Relaxed structures from a DFT study of interstitial Ir in GaAs (F-43m)

They can include metastable forms and reference structures, such as a clean host or a free molecule. Learned potentials proposed many of the starting structures, and made any amorphous part.

A periodic cell (As108Ga108Ir, charge +2, net moment 1 μB), relaxed in HSE06:
217
Lattice="0 0 -17.0037 17.0042 0 0 0 -17.0043 0" pbc="T T T"
As 1.417 -15.587 -15.584
As 7.077 -15.587 -15.596
As 12.738 -15.566 -15.618
As 4.25 -12.76 -15.594
As 9.913 -12.749 -15.593
As 15.584 -12.748 -15.59
As 1.421 -9.95 -15.617
As 7.086 -9.922 -15.59
As 12.753 -9.918 -15.591
As 4.268 -7.093 -15.605
As 9.917 -7.083 -15.589
As 15.586 -7.073 -15.582
As 7.083 -4.252 -15.58
As 12.762 -4.252 -15.585
As 1.412 -4.247 -15.579
As 4.251 -1.417 -15.583
As 9.883 -1.411 -15.623
As 15.588 -1.42 -15.582
Ga 2.851 -16.988 -14.173
Ga 14.175 -16.957 -14.222
Ga 0.002 -14.16 -14.179
Ga 5.668 -14.169 -14.175
Ga 11.327 -14.163 -14.179
Ga 2.835 -11.349 -14.176
Ga 8.5 -11.337 -14.173
Ga 14.163 -11.335 -14.172
Ga 16.978 -8.561 -14.226
Ga 5.673 -8.508 -14.174
Ga 11.321 -8.516 -14.185
Ga 2.87 -5.659 -14.209
Ga 8.502 -5.673 -14.167
Ga 14.155 -5.681 -14.153
Ga 11.269 -2.86 -14.237
Ga 0.039 -2.792 -14.158
Ga 5.662 -2.829 -14.162
Ga 8.485 0.001 -14.179
As 1.511 -7.209 -12.872
As 12.609 -1.31 -12.897
As 9.888 -15.566 -12.769
As 15.572 -15.57 -12.765
As 1.416 -12.753 -12.752
As 7.083 -12.752 -12.758
As 12.745 -12.751 -12.761
As 4.269 -9.943 -12.763
As 9.916 -9.918 -12.754
As 7.082 -7.087 -12.755
As 12.746 -7.096 -12.76
As 4.257 -15.581 -12.748
As 15.585 -9.919 -12.745
As 4.236 -4.258 -12.733
As 9.921 -4.252 -12.744
As 15.603 -4.23 -12.713
As 1.433 -1.392 -12.731
As 7.083 -1.419 -12.748
Ga 14.036 -2.554 -11.468
Ga 0.026 -16.941 -11.356
Ga 0.237 -5.796 -11.438
Ga 11.353 -5.68 -11.351
Ga 5.672 -16.998 -11.333
Ga 11.284 -16.957 -11.332
Ga 2.843 -14.16 -11.337
Ga 8.489 -14.158 -11.335
Ga 14.164 -14.153 -11.342
Ga 0.002 -11.339 -11.334
Ga 5.68 -11.344 -11.334
Ga 11.335 -11.335 -11.343
Ga 2.875 -8.549 -11.325
Ga 8.503 -8.498 -11.34
Ga 14.159 -8.493 -11.347
Ga 5.677 -5.671 -11.332
Ga 2.845 -2.798 -11.312
Ga 8.5 -2.834 -11.332
Ga 15.454 -4.323 -10.058
As 1.424 -15.571 -9.908
As 7.087 -15.589 -9.915
As 12.738 -15.567 -9.934
As 4.254 -12.749 -9.915
As 9.916 -12.748 -9.923
As 15.585 -12.749 -9.921
As 1.415 -9.918 -9.916
As 7.092 -9.92 -9.92
As 12.762 -9.919 -9.921
As 4.269 -7.102 -9.924
As 9.924 -7.073 -9.92
As 15.603 -7.051 -9.904
As 1.45 -4.303 -9.872
As 7.088 -4.251 -9.917
As 12.793 -4.23 -9.904
As 4.258 -1.409 -9.898
As 9.924 -1.419 -9.918
As 15.562 -1.347 -9.936
Ir 16.871 -2.946 -8.639
Ga 14.145 -16.937 -8.475
Ga 0.001 -14.154 -8.5
Ga 5.646 -14.195 -8.501
Ga 11.325 -14.159 -8.499
Ga 8.479 -11.361 -8.503
Ga 2.839 -11.337 -8.492
Ga 14.172 -11.339 -8.5
Ga 11.281 -8.56 -8.528
Ga 0.04 -8.499 -8.462
Ga 5.683 -8.514 -8.493
Ga 8.502 -5.666 -8.499
Ga 5.677 -2.838 -8.495
Ga 11.348 -2.792 -8.464
Ga 2.789 -0.033 -8.493
Ga 8.503 0 -8.494
Ga 2.897 -5.71 -8.449
Ga 14.069 -5.792 -8.268
As 1.294 -1.547 -7.208
As 4.222 -15.615 -7.086
As 9.921 -15.586 -7.084
As 15.597 -15.57 -7.078
As 1.421 -12.751 -7.081
As 7.067 -12.778 -7.086
As 12.754 -12.752 -7.086
As 4.263 -9.926 -7.08
As 9.89 -9.95 -7.081
As 15.591 -9.918 -7.087
As 1.451 -7.098 -7.051
As 7.09 -7.084 -7.083
As 15.633 -4.296 -7.055
As 4.267 -4.247 -7.068
As 9.927 -4.246 -7.09
As 7.086 -1.417 -7.082
As 12.773 -1.391 -7.069
As 12.636 -7.206 -6.993
Ga 11.332 -16.988 -5.651
Ga 2.835 -14.177 -5.667
Ga 8.495 -14.178 -5.667
Ga 14.169 -14.159 -5.658
Ga 5.672 -11.35 -5.663
Ga 0.01 -11.337 -5.663
Ga 11.33 -11.348 -5.667
Ga 8.495 -8.509 -5.666
Ga 5.681 -5.672 -5.654
Ga 2.792 -2.827 -5.711
Ga 8.504 -2.829 -5.666
Ga 14.193 -2.796 -5.657
Ga 0.009 -0.032 -5.714
Ga 5.658 -0.006 -5.668
Ga 2.863 -8.527 -5.639
Ga 14.182 -8.548 -5.628
Ga 0.053 -5.706 -5.61
Ga 11.298 -5.658 -5.633
As 1.416 -15.615 -4.281
As 7.077 -15.594 -4.256
As 4.25 -12.762 -4.252
As 9.913 -12.759 -4.253
As 7.084 -9.926 -4.25
As 12.773 -4.258 -4.266
As 4.224 -1.426 -4.279
As 9.922 -1.417 -4.25
As 12.758 -15.581 -4.245
As 15.591 -12.749 -4.248
As 1.422 -9.926 -4.239
As 12.744 -9.942 -4.234
As 4.263 -7.086 -4.24
As 9.902 -7.093 -4.235
As 15.583 -7.099 -4.236
As 1.434 -4.246 -4.237
As 7.092 -4.249 -4.248
As 15.608 -1.408 -4.244
Ga 0.001 -14.195 -2.856
Ga 5.646 -2.835 -2.856
Ga 14.173 -16.998 -2.83
Ga 5.667 -14.176 -2.835
Ga 11.331 -14.169 -2.834
Ga 2.839 -11.35 -2.83
Ga 8.501 -11.341 -2.834
Ga 14.173 -11.343 -2.822
Ga 0.009 -8.513 -2.821
Ga 5.674 -8.511 -2.828
Ga 11.333 -8.508 -2.829
Ga 2.848 -5.672 -2.822
Ga 8.497 -5.668 -2.823
Ga 14.175 -5.67 -2.826
Ga 0.007 -2.838 -2.826
Ga 11.345 -2.829 -2.84
Ga 2.833 -0.006 -2.845
Ga 8.493 -0.001 -2.838
As 4.246 -15.594 -1.425
As 9.91 -15.587 -1.425
As 15.591 -15.588 -1.415
As 1.416 -12.778 -1.435
As 7.082 -12.757 -1.42
As 12.748 -12.751 -1.42
As 4.252 -9.926 -1.419
As 9.916 -9.922 -1.417
As 15.586 -9.919 -1.41
As 1.419 -7.083 -1.412
As 7.088 -7.089 -1.415
As 12.751 -7.086 -1.421
As 9.927 -4.252 -1.42
As 15.589 -4.251 -1.415
As 4.254 -4.249 -1.41
As 1.42 -1.417 -1.416
As 7.063 -1.42 -1.439
As 12.759 -1.419 -1.42
Ga 2.835 -14.178 -0.006
Ga 8.498 -14.17 -0.004
Ga 14.171 -14.158 -0.013
Ga -0.001 -11.362 -0.024
Ga 5.669 -11.341 -0.002
Ga 11.333 -11.337 -0.003
Ga 2.836 -8.509 -0.007
Ga 8.502 -8.505 -0.001
Ga 14.167 -8.498 0.001
Ga 0.003 -5.665 -0.001
Ga 5.679 -5.668 -0.006
Ga 11.34 -5.673 -0.001
Ga 2.836 -2.829 0.002
Ga 8.476 -2.833 -0.027
Ga 14.175 -2.834 -0.003
Ga 0.008 0 0
Ga 5.664 -0.001 -0.008
Ga 11.328 0.001 -0.017

A periodic cell (As108Ga108Ir, net moment 1 μB), relaxed in HSE06:
217
Lattice="0 0 -17.0037 17.0042 0 0 0 -17.0043 0" pbc="T T T"
Ga 14.17 -8.495 -16.998
Ga 11.343 -5.67 -17
Ga 0.006 -0.003 -17.002
As 1.416 -15.594 -15.576
As 7.072 -15.59 -15.597
As 12.738 -15.564 -15.616
As 4.248 -12.766 -15.597
As 9.913 -12.75 -15.593
As 15.583 -12.744 -15.59
As 1.422 -9.955 -15.622
As 7.088 -9.926 -15.593
As 12.754 -9.916 -15.588
As 4.274 -7.099 -15.614
As 9.922 -7.084 -15.589
As 15.588 -7.07 -15.577
As 7.091 -4.254 -15.589
As 12.766 -4.252 -15.579
As 1.414 -4.247 -15.575
As 4.245 -1.418 -15.576
As 9.883 -1.41 -15.622
As 15.59 -1.42 -15.575
Ga 14.174 -16.954 -14.212
Ga 5.661 -14.178 -14.173
Ga 11.329 -14.162 -14.177
Ga 16.999 -14.161 -14.179
Ga 2.834 -11.354 -14.178
Ga 8.501 -11.338 -14.171
Ga 14.167 -11.328 -14.167
Ga 16.987 -8.56 -14.226
Ga 5.677 -8.51 -14.176
Ga 11.331 -8.507 -14.177
Ga 2.884 -5.664 -14.211
Ga 8.509 -5.672 -14.169
Ga 11.275 -2.852 -14.231
Ga 5.672 -2.84 -14.172
Ga 8.483 -0.001 -14.178
Ga 14.175 -5.663 -14.135
Ga 0.041 -2.793 -14.14
Ga 2.83 -0.006 -14.146
As 1.525 -7.219 -12.882
As 12.613 -1.311 -12.89
As 9.884 -15.563 -12.772
As 15.577 -15.565 -12.766
As 1.415 -12.755 -12.752
As 7.082 -12.757 -12.762
As 12.746 -12.744 -12.761
As 4.275 -9.954 -12.77
As 9.921 -9.917 -12.755
As 7.095 -7.092 -12.761
As 12.753 -7.087 -12.752
As 4.264 -4.26 -12.756
As 7.083 -1.42 -12.751
As 4.252 -15.587 -12.745
As 15.587 -9.912 -12.74
As 9.926 -4.252 -12.742
As 15.615 -4.229 -12.702
As 1.427 -1.408 -12.695
Ga 0.312 -5.784 -11.417
Ga 14.051 -2.519 -11.426
Ga 11.283 -16.952 -11.334
Ga 16.975 -16.975 -11.319
Ga 2.83 -14.174 -11.327
Ga 8.487 -14.16 -11.334
Ga 14.16 -14.156 -11.343
Ga 5.681 -11.351 -11.334
Ga 0.003 -11.339 -11.331
Ga 11.34 -11.328 -11.339
Ga 2.888 -8.556 -11.332
Ga 8.512 -8.498 -11.338
Ga 14.178 -8.469 -11.329
Ga 5.683 -5.679 -11.342
Ga 11.371 -5.661 -11.331
Ga 2.846 -2.869 -11.302
Ga 8.501 -2.833 -11.331
Ga 5.663 -0.007 -11.326
Ga 15.509 -4.317 -10.059
As 1.417 -15.587 -9.911
As 7.085 -15.59 -9.917
As 12.7 -15.532 -9.934
As 4.25 -12.754 -9.917
As 15.585 -12.751 -9.919
As 9.906 -12.735 -9.926
As 1.417 -9.914 -9.916
As 7.104 -9.931 -9.925
As 12.767 -9.91 -9.919
As 4.307 -7.137 -9.933
As 9.93 -7.07 -9.919
As 15.615 -7.03 -9.898
As 7.087 -4.253 -9.919
As 12.809 -4.226 -9.896
As 4.248 -1.419 -9.91
As 9.926 -1.419 -9.917
As 15.518 -1.296 -9.883
As 1.515 -4.32 -9.847
Ir 16.894 -2.925 -8.723
Ga 14.109 -16.916 -8.502
Ga 5.644 -14.196 -8.498
Ga 17.001 -14.173 -8.499
Ga 11.306 -14.14 -8.5
Ga 8.482 -11.357 -8.499
Ga 2.836 -11.338 -8.493
Ga 14.175 -11.336 -8.497
Ga 0.043 -8.48 -8.464
Ga 5.7 -8.532 -8.499
Ga 11.293 -8.547 -8.518
Ga 2.92 -5.738 -8.494
Ga 8.504 -5.663 -8.498
Ga 5.663 -2.84 -8.499
Ga 11.362 -2.791 -8.464
Ga 2.772 -0.061 -8.478
Ga 8.502 -0.001 -8.493
Ga 14.108 -5.737 -8.213
As 1.279 -1.554 -7.233
As 4.22 -15.618 -7.095
As 9.918 -15.584 -7.081
As 15.582 -15.578 -7.078
As 1.417 -12.755 -7.083
As 7.066 -12.775 -7.086
As 12.751 -12.749 -7.083
As 4.259 -9.924 -7.08
As 9.894 -9.945 -7.08
As 15.592 -9.91 -7.087
As 1.448 -7.076 -7.056
As 7.091 -7.086 -7.083
As 4.258 -4.258 -7.077
As 9.93 -4.246 -7.088
As 15.658 -4.209 -7.061
As 7.083 -1.419 -7.084
As 12.775 -1.39 -7.061
As 12.65 -7.19 -6.995
Ga 11.335 -16.999 -5.656
Ga 2.828 -14.189 -5.67
Ga 8.491 -14.18 -5.666
Ga 14.175 -14.165 -5.662
Ga 5.663 -11.351 -5.666
Ga 0.007 -11.336 -5.665
Ga 11.332 -11.345 -5.665
Ga 2.845 -8.513 -5.652
Ga 8.495 -8.508 -5.665
Ga 5.674 -5.665 -5.663
Ga 2.766 -2.813 -5.746
Ga 8.504 -2.829 -5.667
Ga 14.19 -2.846 -5.662
Ga 0.02 -0.066 -5.746
Ga 5.65 -0.008 -5.67
Ga 14.181 -8.538 -5.622
Ga 11.303 -5.659 -5.624
Ga 17 -5.671 -5.65
As 1.401 -15.623 -4.288
As 7.072 -15.596 -4.255
As 4.244 -12.767 -4.255
As 9.91 -12.76 -4.253
As 7.08 -9.928 -4.252
As 1.424 -4.249 -4.256
As 4.216 -1.434 -4.287
As 15.592 -1.41 -4.256
As 12.755 -15.582 -4.245
As 15.588 -12.748 -4.246
As 1.419 -9.924 -4.24
As 12.744 -9.941 -4.232
As 4.257 -7.084 -4.244
As 9.9 -7.095 -4.232
As 15.586 -7.097 -4.233
As 7.091 -4.25 -4.248
As 12.75 -4.251 -4.242
As 9.917 -1.416 -4.244
Ga 0.002 -14.2 -2.86
Ga 5.641 -2.832 -2.86
Ga 2.827 -0.009 -2.855
Ga 5.661 -14.18 -2.836
Ga 11.331 -14.172 -2.836
Ga 2.833 -11.353 -2.835
Ga 8.498 -11.341 -2.835
Ga 14.173 -11.341 -2.821
Ga 0 -8.51 -2.822
Ga 5.668 -8.509 -2.835
Ga 11.334 -8.506 -2.827
Ga 2.834 -5.661 -2.836
Ga 8.497 -5.667 -2.823
Ga 14.168 -5.672 -2.829
Ga 0.002 -2.835 -2.846
Ga 11.334 -2.835 -2.828
Ga 8.488 -0.003 -2.837
Ga 14.179 -0.002 -2.836
As 4.24 -15.6 -1.428
As 9.908 -15.588 -1.425
As 15.588 -15.589 -1.414
As 1.413 -12.783 -1.435
As 7.079 -12.759 -1.422
As 12.746 -12.752 -1.419
As 4.25 -9.93 -1.423
As 9.916 -9.923 -1.417
As 15.585 -9.92 -1.406
As 1.418 -7.082 -1.415
As 7.087 -7.092 -1.419
As 12.752 -7.087 -1.414
As 9.919 -4.252 -1.41
As 4.251 -4.25 -1.415
As 15.589 -4.249 -1.418
As 1.415 -1.419 -1.42
As 7.058 -1.42 -1.435
As 12.756 -1.417 -1.416
Ga 2.829 -14.188 -0.005
Ga 8.496 -14.173 -0.004
Ga 14.171 -14.158 -0.011
Ga -0.001 -11.363 -0.026
Ga 5.666 -11.344 -0.003
Ga 11.335 -11.335 -0.001
Ga 2.835 -8.509 -0.013
Ga 8.503 -8.505 -0.001
Ga 0.003 -5.661 0
Ga 5.68 -5.668 -0.012
Ga 2.832 -2.83 0.002
Ga 8.475 -2.834 -0.026
Ga 14.177 -2.832 0
Ga 5.653 -0.006 -0.005
Ga 11.329 0.001 -0.015

A periodic cell (As108Ga108Ir, charge +1, net moment 2 μB), relaxed in HSE06:
217
Lattice="0 0 -17.0037 17.0042 0 0 0 -17.0043 0" pbc="T T T"
Ga 5.677 -5.666 -17.002
Ga 2.84 -2.829 -17.002
As 1.418 -15.6 -15.598
As 7.084 -15.589 -15.585
As 12.749 -15.596 -15.591
As 4.248 -12.755 -15.586
As 9.913 -12.76 -15.59
As 15.578 -12.769 -15.6
As 1.412 -9.95 -15.622
As 7.082 -9.923 -15.588
As 12.739 -9.932 -15.601
As 4.254 -7.091 -15.585
As 9.909 -7.086 -15.598
As 15.557 -7.092 -15.624
As 1.414 -4.251 -15.586
As 7.089 -4.251 -15.582
As 12.753 -4.256 -15.587
As 4.254 -1.416 -15.582
As 9.92 -1.42 -15.586
As 15.586 -1.423 -15.589
Ga 16.95 -8.557 -14.256
Ga 2.837 -17.001 -14.171
Ga 5.666 -14.173 -14.17
Ga 11.327 -14.183 -14.177
Ga 16.993 -14.198 -14.195
Ga 14.151 -11.359 -14.189
Ga 2.813 -11.349 -14.179
Ga 8.497 -11.344 -14.173
Ga 5.676 -8.501 -14.168
Ga 11.313 -8.517 -14.196
Ga 8.509 -5.669 -14.171
Ga 14.16 -5.692 -14.18
Ga 2.911 -5.594 -14.185
Ga 0.004 -2.829 -14.17
Ga 5.684 -2.822 -14.17
Ga 11.336 -2.839 -14.171
Ga 8.504 -0.001 -14.172
Ga 14.166 -0.009 -14.174
As 1.389 -7.106 -12.914
As 9.916 -15.593 -12.753
As 15.581 -15.598 -12.76
As 1.412 -12.793 -12.782
As 7.082 -12.758 -12.753
As 12.74 -12.769 -12.763
As 4.247 -9.933 -12.762
As 9.913 -9.928 -12.759
As 15.564 -9.944 -12.776
As 7.095 -7.088 -12.753
As 12.716 -7.092 -12.783
As 9.921 -4.251 -12.75
As 15.576 -4.257 -12.765
As 1.418 -1.411 -12.754
As 12.751 -1.423 -12.754
As 4.253 -15.588 -12.749
As 4.281 -4.225 -12.716
As 7.093 -1.412 -12.748
Ga 16.95 -11.426 -11.391
Ga 14.084 -8.557 -11.39
Ga -0.002 -17.001 -11.338
Ga 5.679 -16.997 -11.334
Ga 2.831 -14.178 -11.335
Ga 8.499 -14.178 -11.336
Ga 14.145 -14.198 -11.348
Ga 11.314 -11.365 -11.347
Ga 5.676 -11.339 -11.33
Ga 2.967 -8.472 -11.302
Ga 8.509 -8.508 -11.337
Ga 5.718 -5.653 -11.327
Ga 11.332 -5.675 -11.336
Ga 0.033 -5.534 -11.303
Ga 2.854 -2.788 -11.327
Ga 8.512 -2.828 -11.334
Ga 14.17 -2.829 -11.332
Ga 11.331 -0.007 -11.337
Ir 0.553 -7.955 -10.784
As 1.419 -15.591 -9.917
As 7.089 -15.587 -9.914
As 12.742 -15.6 -9.918
As 4.254 -12.756 -9.92
As 9.91 -12.767 -9.917
As 15.558 -12.793 -9.924
As 1.394 -10.088 -9.942
As 7.095 -9.923 -9.917
As 12.718 -9.95 -9.924
As 4.321 -7.055 -9.884
As 9.919 -7.086 -9.917
As 15.427 -7.106 -9.947
As 12.754 -4.251 -9.922
As 1.452 -4.185 -9.884
As 7.107 -4.235 -9.905
As 4.27 -1.398 -9.905
As 9.922 -1.416 -9.915
As 15.586 -1.411 -9.918
Ga 2.843 -16.993 -8.493
Ga 14.17 -17.001 -8.499
Ga 0.001 -14.178 -8.506
Ga 5.677 -14.172 -8.496
Ga 11.335 -14.175 -8.502
Ga 8.509 -11.341 -8.498
Ga 14.161 -11.349 -8.523
Ga 5.718 -8.498 -8.481
Ga 11.332 -8.506 -8.506
Ga 2.831 -5.675 -8.505
Ga 8.516 -5.663 -8.493
Ga 0.009 -2.788 -8.482
Ga 5.674 -2.832 -8.49
Ga 11.338 -2.829 -8.497
Ga 8.506 -0.001 -8.497
Ga 2.911 -11.354 -8.425
Ga 0.033 -8.472 -8.369
Ga 14.155 -5.594 -8.425
As 4.259 -15.581 -7.077
As 9.921 -15.589 -7.082
As 15.591 -15.588 -7.083
As 1.416 -12.756 -7.082
As 7.09 -12.752 -7.082
As 12.754 -12.755 -7.088
As 4.282 -9.888 -7.055
As 9.922 -9.919 -7.082
As 15.578 -9.933 -7.089
As 7.108 -7.074 -7.065
As 12.755 -7.091 -7.082
As 4.252 -4.253 -7.084
As 9.929 -4.247 -7.078
As 15.624 -4.225 -7.055
As 1.432 -1.398 -7.066
As 7.09 -1.415 -7.078
As 12.758 -1.416 -7.082
As 1.452 -7.056 -7.015
Ga 0.002 -16.997 -5.658
Ga 2.84 -14.172 -5.659
Ga 8.505 -14.173 -5.665
Ga 14.17 -14.173 -5.67
Ga 0.006 -11.339 -5.66
Ga 5.684 -11.342 -5.652
Ga 11.337 -11.34 -5.67
Ga 8.513 -8.504 -5.658
Ga 14.172 -8.501 -5.66
Ga 5.674 -5.66 -5.662
Ga 11.338 -5.666 -5.66
Ga 2.846 -2.832 -5.662
Ga 8.508 -2.831 -5.662
Ga 14.17 -2.822 -5.653
Ga 5.675 0.001 -5.661
Ga 11.338 -0.001 -5.665
Ga 2.855 -8.498 -5.618
Ga 0.009 -5.653 -5.619
As 12.755 -15.589 -4.252
As 9.921 -12.755 -4.252
As 15.587 -12.758 -4.254
As 12.752 -9.923 -4.254
As 1.422 -15.587 -4.247
As 7.089 -15.587 -4.247
As 4.254 -12.752 -4.246
As 1.419 -9.923 -4.241
As 7.093 -9.918 -4.243
As 4.271 -7.074 -4.229
As 9.923 -7.085 -4.247
As 15.587 -7.088 -4.242
As 12.758 -4.251 -4.247
As 1.431 -4.235 -4.23
As 7.09 -4.247 -4.246
As 4.258 -1.415 -4.246
As 9.923 -1.416 -4.248
As 15.592 -1.412 -4.243
Ga 0 -14.178 -2.838
Ga 5.671 -14.173 -2.831
Ga 11.335 -14.176 -2.837
Ga 2.838 -11.341 -2.827
Ga 8.504 -11.342 -2.832
Ga 14.167 -11.344 -2.839
Ga -0.001 -8.508 -2.827
Ga 5.678 -8.504 -2.824
Ga 11.332 -8.507 -2.837
Ga 2.843 -5.663 -2.82
Ga 8.506 -5.666 -2.831
Ga 14.169 -5.669 -2.828
Ga 0.002 -2.828 -2.824
Ga 5.675 -2.831 -2.829
Ga 11.338 -2.835 -2.832
Ga 2.84 -0.001 -2.831
Ga 8.505 -0.001 -2.831
Ga 14.169 -0.001 -2.832
As 4.255 -15.588 -1.415
As 9.92 -15.59 -1.417
As 15.587 -15.593 -1.42
As 1.419 -12.767 -1.426
As 7.084 -12.755 -1.416
As 12.75 -12.76 -1.423
As 4.254 -9.919 -1.414
As 9.916 -9.923 -1.42
As 15.581 -9.928 -1.424
As 1.419 -7.086 -1.418
As 7.089 -7.085 -1.414
As 12.742 -7.086 -1.427
As 9.921 -4.25 -1.415
As 15.59 -4.251 -1.415
As 4.258 -4.247 -1.408
As 1.421 -1.416 -1.415
As 7.089 -1.416 -1.413
As 12.754 -1.42 -1.417
Ga 2.834 -14.175 -0.001
Ga 8.499 -14.176 -0.001
Ga 14.163 -14.183 -0.009
Ga 16.993 -11.365 -0.023
Ga 5.666 -11.34 0.001
Ga 11.327 -11.348 -0.009
Ga 2.83 -8.506 -0.004
Ga 8.499 -8.507 -0.004
Ga 14.145 -8.517 -0.024
Ga 0 -5.675 -0.005
Ga 11.335 -5.671 -0.002
Ga 8.505 -2.835 0.001
Ga 14.17 -2.839 0
Ga -0.001 -0.007 -0.005
Ga 5.671 -0.001 0.002
Ga 11.334 -0.006 -0.002
